Relaxed structures from a DFT study of these cases, among others:
- a bilayer of WSSe (S-W-Se from the bottom) on MoSSe (Se-Mo-S from the bottom) in AbA BcB stacking; sites lettered from the bottom, anions in capitals, strained to a common lattice
- a bilayer of WSSe (S-W-Se from the bottom) on MoSSe (Se-Mo-S from the bottom) in AbA CaC stacking; sites lettered from the bottom, anions in capitals, strained to a common lattice
- a bilayer of WSSe (S-W-Se from the bottom) on MoSSe (Se-Mo-S from the bottom) midway between AbA BcB and AbA CaC stacking; sites lettered from the bottom, anions in capitals, strained to a common lattice
- a bilayer of WSSe (S-W-Se from the bottom) on MoSSe (Se-Mo-S from the bottom) in AbA AbA stacking; sites lettered from the bottom, anions in capitals, strained to a common lattice
- a bilayer of WSSe (S-W-Se from the bottom) on MoSSe (Se-Mo-S from the bottom) sliding from AbA BcB to AbA CaC stacking; sites lettered from the bottom, anions in capitals, strained to a common lattice
- a bilayer of WSSe (S-W-Se from the bottom) on MoSSe (Se-Mo-S from the bottom) with its upper layer shifted 1/6 of the cell's long diagonal from AbA AbA stacking; sites lettered from the bottom, anions in capitals, strained to a common lattice
- a bilayer of WSSe (S-W-Se from the bottom) on MoSSe (Se-Mo-S from the bottom) with its upper layer shifted 5/12 of the cell's long diagonal from AbA AbA stacking; sites lettered from the bottom, anions in capitals, strained to a common lattice
- a bilayer of WSSe (S-W-Se from the bottom) on MoSSe (Se-Mo-S from the bottom) with its upper layer shifted 7/12 of the cell's long diagonal from AbA AbA stacking; sites lettered from the bottom, anions in capitals, strained to a common lattice

They can include metastable forms, forms that only their symmetry keeps from distorting, and reference structures, such as a clean host or a free molecule. Many lattices were held, and may come from another functional.

A free-standing sheet (1 Mo, 2 S, 2 Se and 1 W atoms), relaxed in r2SCAN+rVV10:
6
Lattice="2.8026 -1.6181 0 2.8026 1.6181 0 0 0 24" pbc="T T F"
Se 0 0 6.917
Mo 1.868 0 8.612
S 0 0 10.137
S 0 0 13.85
W 1.868 0 15.382
Se 0 0 17.083

A free-standing sheet (1 Mo, 2 S, 2 Se and 1 W atoms), relaxed in r2SCAN+rVV10 with the layers' lateral shift held:
6
Lattice="2.8026 -1.6181 0 2.8026 1.6181 0 0 0 24" pbc="T T F"
Se 0.003 0 7.051
Mo 1.869 0 8.745
S 5.602 0 10.271
S 0.937 0 13.716
W 2.802 0 15.248
Se 0.932 0 16.949

A free-standing sheet (1 Mo, 2 S, 2 Se and 1 W atoms), relaxed in r2SCAN+rVV10:
6
Lattice="2.8026 -1.6181 0 2.8026 1.6181 0 0 0 24" pbc="T T F"
Se 0 0 7.23
Mo 1.868 0 8.923
S 0 0 10.449
S 1.868 0 13.538
W 3.737 0 15.069
Se 1.868 0 16.771

A free-standing sheet (1 Mo, 2 S, 2 Se and 1 W atoms), relaxed in r2SCAN+rVV10 with the layers' lateral shift held:
6
Lattice="2.8026 -1.6181 0 2.8026 1.6181 0 0 0 24" pbc="T T F"
Se 5.604 0 7.204
Mo 1.868 0 8.897
S 0.001 0 10.423
S 2.334 0 13.564
W 4.204 0 15.096
Se 2.336 0 16.797

A free-standing sheet (1 Mo, 2 S, 2 Se and 1 W atoms), relaxed in r2SCAN+rVV10 with the layers' lateral shift held:
6
Lattice="2.8026 -1.6181 0 2.8026 1.6181 0 0 0 24" pbc="T T F"
Se 0 0 7.182
Mo 1.869 0 8.876
S 0 0 10.401
S 2.803 0 13.585
W 4.671 0 15.117
Se 2.802 0 16.818

A free-standing sheet (1 Mo, 2 S, 2 Se and 1 W atoms), relaxed in r2SCAN+rVV10 with the layers' lateral shift held:
6
Lattice="2.8026 -1.6181 0 2.8026 1.6181 0 0 0 24" pbc="T T F"
Se 0.001 0 7.205
Mo 1.869 0 8.899
S 5.604 0 10.424
S 3.271 0 13.563
W 5.138 0 15.095
Se 3.268 0 16.795

A free-standing sheet (1 Mo, 2 S, 2 Se and 1 W atoms), relaxed in r2SCAN+rVV10:
6
Lattice="2.8026 -1.6181 0 2.8026 1.6181 0 0 0 24" pbc="T T F"
Se 0 0 7.232
Mo 1.868 0 8.927
S 0 0 10.452
S 3.737 0 13.535
W 0 0 15.067
Se 3.737 0 16.768

A free-standing sheet (1 Mo, 2 S, 2 Se and 1 W atoms), relaxed in r2SCAN+rVV10 with the layers' lateral shift held:
6
Lattice="2.8026 -1.6181 0 2.8026 1.6181 0 0 0 24" pbc="T T F"
Se 5.602 0 7.051
Mo 1.868 0 8.746
S 0.003 0 10.271
S 4.668 0 13.716
W 0.934 0 15.248
Se 4.674 0 16.949

A free-standing sheet (1 Mo, 2 S, 2 Se and 1 W atoms), relaxed in rev-vdW-DF2:
6
Lattice="2.7979 -1.6154 0 2.7979 1.6154 0 0 0 24" pbc="T T F"
Se 0 0 6.931
Mo 1.865 0 8.643
S 0 0 10.179
S 0 0 13.801
W 1.865 0 15.348
Se 0 0 17.069

A free-standing sheet (1 Mo, 2 S, 2 Se and 1 W atoms), relaxed in rev-vdW-DF2 with the layers' lateral shift held:
6
Lattice="2.7979 -1.6154 0 2.7979 1.6154 0 0 0 24" pbc="T T F"
Se 0.003 0 7.057
Mo 1.866 0 8.768
S 5.592 0 10.305
S 0.936 0 13.675
W 2.798 0 15.222
Se 0.93 0 16.943

A free-standing sheet (1 Mo, 2 S, 2 Se and 1 W atoms), relaxed in rev-vdW-DF2:
6
Lattice="2.7979 -1.6154 0 2.7979 1.6154 0 0 0 24" pbc="T T F"
Se 0 0 7.245
Mo 1.865 0 8.956
S 0 0 10.493
S 1.865 0 13.488
W 3.731 0 15.034
Se 1.865 0 16.756

A free-standing sheet (1 Mo, 2 S, 2 Se and 1 W atoms), relaxed in rev-vdW-DF2 with the layers' lateral shift held:
6
Lattice="2.7979 -1.6154 0 2.7979 1.6154 0 0 0 24" pbc="T T F"
Se 5.594 0 7.212
Mo 1.865 0 8.923
S 0.002 0 10.461
S 2.33 0 13.521
W 4.197 0 15.067
Se 2.333 0 16.788

A free-standing sheet (1 Mo, 2 S, 2 Se and 1 W atoms), relaxed in rev-vdW-DF2 with the layers' lateral shift held:
6
Lattice="2.7979 -1.6154 0 2.7979 1.6154 0 0 0 24" pbc="T T F"
Se 0 0 7.188
Mo 1.865 0 8.899
S 0 0 10.436
S 2.798 0 13.545
W 4.663 0 15.091
Se 2.797 0 16.812

A free-standing sheet (1 Mo, 2 S, 2 Se and 1 W atoms), relaxed in rev-vdW-DF2 with the layers' lateral shift held:
6
Lattice="2.7979 -1.6154 0 2.7979 1.6154 0 0 0 24" pbc="T T F"
Se 0.001 0 7.214
Mo 1.866 0 8.926
S 5.594 0 10.463
S 3.266 0 13.518
W 5.13 0 15.065
Se 3.263 0 16.786

A free-standing sheet (1 Mo, 2 S, 2 Se and 1 W atoms), relaxed in rev-vdW-DF2:
6
Lattice="2.7979 -1.6154 0 2.7979 1.6154 0 0 0 24" pbc="T T F"
Se 0 0 7.247
Mo 1.865 0 8.959
S 0 0 10.496
S 3.731 0 13.485
W 0 0 15.032
Se 3.731 0 16.753

A free-standing sheet (1 Mo, 2 S, 2 Se and 1 W atoms), relaxed in rev-vdW-DF2 with the layers' lateral shift held:
6
Lattice="2.7979 -1.6154 0 2.7979 1.6154 0 0 0 24" pbc="T T F"
Se 5.593 0 7.057
Mo 1.865 0 8.769
S 0.003 0 10.306
S 4.66 0 13.675
W 0.933 0 15.222
Se 4.666 0 16.943

A free-standing sheet (1 Mo, 2 S, 2 Se and 1 W atoms), relaxed in optB86b-vdW:
6
Lattice="2.796 -1.6143 0 2.796 1.6143 0 0 0 24" pbc="T T F"
Se 0 0 6.925
Mo 1.864 0 8.637
S 0 0 10.174
S 0 0 13.806
W 1.864 0 15.353
Se 0 0 17.075

A free-standing sheet (1 Mo, 2 S, 2 Se and 1 W atoms), relaxed in optB86b-vdW with the layers' lateral shift held:
6
Lattice="2.796 -1.6143 0 2.796 1.6143 0 0 0 24" pbc="T T F"
Se 0.003 0 7.048
Mo 1.864 0 8.76
S 5.589 0 10.298
S 0.935 0 13.683
W 2.796 0 15.23
Se 0.929 0 16.952

A free-standing sheet (1 Mo, 2 S, 2 Se and 1 W atoms), relaxed in optB86b-vdW:
6
Lattice="2.796 -1.6143 0 2.796 1.6143 0 0 0 24" pbc="T T F"
Se 0 0 7.234
Mo 1.864 0 8.945
S 0 0 10.483
S 1.864 0 13.498
W 3.728 0 15.045
Se 1.864 0 16.767

A free-standing sheet (1 Mo, 2 S, 2 Se and 1 W atoms), relaxed in optB86b-vdW with the layers' lateral shift held:
6
Lattice="2.796 -1.6143 0 2.796 1.6143 0 0 0 24" pbc="T T F"
Se 5.59 0 7.202
Mo 1.864 0 8.914
S 0.002 0 10.451
S 2.329 0 13.529
W 4.194 0 15.077
Se 2.331 0 16.798

A free-standing sheet (1 Mo, 2 S, 2 Se and 1 W atoms), relaxed in optB86b-vdW with the layers' lateral shift held:
6
Lattice="2.796 -1.6143 0 2.796 1.6143 0 0 0 24" pbc="T T F"
Se 0 0 7.178
Mo 1.864 0 8.89
S 0 0 10.428
S 2.796 0 13.553
W 4.66 0 15.1
Se 2.796 0 16.822

A free-standing sheet (1 Mo, 2 S, 2 Se and 1 W atoms), relaxed in optB86b-vdW with the layers' lateral shift held:
6
Lattice="2.796 -1.6143 0 2.796 1.6143 0 0 0 24" pbc="T T F"
Se 0.001 0 7.204
Mo 1.864 0 8.916
S 5.591 0 10.453
S 3.264 0 13.527
W 5.126 0 15.075
Se 3.26 0 16.796

A free-standing sheet (1 Mo, 2 S, 2 Se and 1 W atoms), relaxed in optB86b-vdW:
6
Lattice="2.796 -1.6143 0 2.796 1.6143 0 0 0 24" pbc="T T F"
Se 0 0 7.237
Mo 1.864 0 8.949
S 0 0 10.486
S 3.728 0 13.494
W 0 0 15.042
Se 3.728 0 16.764

A free-standing sheet (1 Mo, 2 S, 2 Se and 1 W atoms), relaxed in optB86b-vdW with the layers' lateral shift held:
6
Lattice="2.796 -1.6143 0 2.796 1.6143 0 0 0 24" pbc="T T F"
Se 5.589 0 7.049
Mo 1.864 0 8.761
S 0.003 0 10.298
S 4.657 0 13.682
W 0.932 0 15.23
Se 4.663 0 16.951

A free-standing sheet (1 Mo, 2 S, 2 Se and 1 W atoms), relaxed in LDA:
6
Lattice="2.7595 -1.5932 0 2.7595 1.5932 0 0 0 24" pbc="T T F"
Se 0 0 6.951
Mo 1.84 0 8.646
S 0 0 10.167
S 0 0 13.809
W 1.84 0 15.343
Se 0 0 17.049

A free-standing sheet (1 Mo, 2 S, 2 Se and 1 W atoms), relaxed in LDA with the layers' lateral shift held:
6
Lattice="2.7595 -1.5932 0 2.7595 1.5932 0 0 0 24" pbc="T T F"
Se 0.003 0 7.1
Mo 1.84 0 8.795
S 5.516 0 10.316
S 0.922 0 13.66
W 2.759 0 15.194
Se 0.918 0 16.9

A free-standing sheet (1 Mo, 2 S, 2 Se and 1 W atoms), relaxed in LDA:
6
Lattice="2.7595 -1.5932 0 2.7595 1.5932 0 0 0 24" pbc="T T F"
Se 0 0 7.336
Mo 1.84 0 9.03
S 0 0 10.553
S 1.84 0 13.424
W 3.679 0 14.958
Se 1.84 0 16.664

A free-standing sheet (1 Mo, 2 S, 2 Se and 1 W atoms), relaxed in LDA with the layers' lateral shift held:
6
Lattice="2.7595 -1.5932 0 2.7595 1.5932 0 0 0 24" pbc="T T F"
Se 5.517 0 7.297
Mo 1.84 0 8.991
S 0.002 0 10.514
S 2.299 0 13.464
W 4.139 0 14.997
Se 2.3 0 16.703

A free-standing sheet (1 Mo, 2 S, 2 Se and 1 W atoms), relaxed in LDA with the layers' lateral shift held:
6
Lattice="2.7595 -1.5932 0 2.7595 1.5932 0 0 0 24" pbc="T T F"
Se 5.518 0 7.267
Mo 1.84 0 8.961
S 0 0 10.483
S 2.76 0 13.494
W 4.599 0 15.027
Se 2.759 0 16.733

A free-standing sheet (1 Mo, 2 S, 2 Se and 1 W atoms), relaxed in LDA with the layers' lateral shift held:
6
Lattice="2.7595 -1.5932 0 2.7595 1.5932 0 0 0 24" pbc="T T F"
Se 0.001 0 7.3
Mo 1.84 0 8.995
S 5.518 0 10.517
S 3.221 0 13.46
W 5.059 0 14.994
Se 3.218 0 16.7

A free-standing sheet (1 Mo, 2 S, 2 Se and 1 W atoms), relaxed in LDA:
6
Lattice="2.7595 -1.5932 0 2.7595 1.5932 0 0 0 24" pbc="T T F"
Se 0 0 7.34
Mo 1.84 0 9.035
S 0 0 10.557
S 3.679 0 13.419
W 0 0 14.954
Se 3.679 0 16.659

A free-standing sheet (1 Mo, 2 S, 2 Se and 1 W atoms), relaxed in LDA with the layers' lateral shift held:
6
Lattice="2.7595 -1.5932 0 2.7595 1.5932 0 0 0 24" pbc="T T F"
Se 5.517 0 7.101
Mo 1.839 0 8.796
S 0.002 0 10.317
S 4.597 0 13.66
W 0.92 0 15.193
Se 4.601 0 16.899

A free-standing sheet (1 Mo, 2 S, 2 Se and 1 W atoms), relaxed in r2SCAN+rVV10 with the layers' lateral shift held:
6
Lattice="2.8026 -1.6181 0 2.8026 1.6181 0 0 0 24" pbc="T T F"
Se 2.802 1.615 7.124
Mo 1.868 0 8.819
S 2.803 -1.614 10.344
S 2.803 0.401 13.643
W 4.671 0.405 15.175
Se 2.802 0.408 16.875
